Relaxed structures from a DFT study of the gas-phase oxygen transfer MoO2I2 + CO → MoOI2 + CO2

They can include metastable forms and fragments. Learned potentials proposed many of the starting structures.

A free molecule (2 I, 1 Mo and 1 O atoms, triplet), relaxed in ωB97X-D3(BJ):
4
pbc="F F F"
Mo -0.175 0.132 0.039
I 1.778 1.024 -1.4
I -0.152 -2.263 1.011
O -1.451 1.107 0.35

A free molecule (2 I, 1 Mo and 1 O atoms, singlet), relaxed in ωB97X-D3(BJ):
4
pbc="F F F"
Mo -0.164 0.126 0.04
I 1.768 1.033 -1.4
I -0.163 -2.259 1.014
O -1.44 1.1 0.345

The products' complex (1 C, 2 I, 1 Mo and 3 O atoms, singlet), relaxed in ωB97X-D3(BJ):
7
pbc="F F F"
Mo -0.598 -1.163 -0.284
I -0.979 0.711 -2.082
I -2.073 -1.099 1.858
O -0.197 -2.638 -0.868
O 1.033 0.272 0.648
C 1.273 1.406 0.444
O 1.541 2.511 0.283
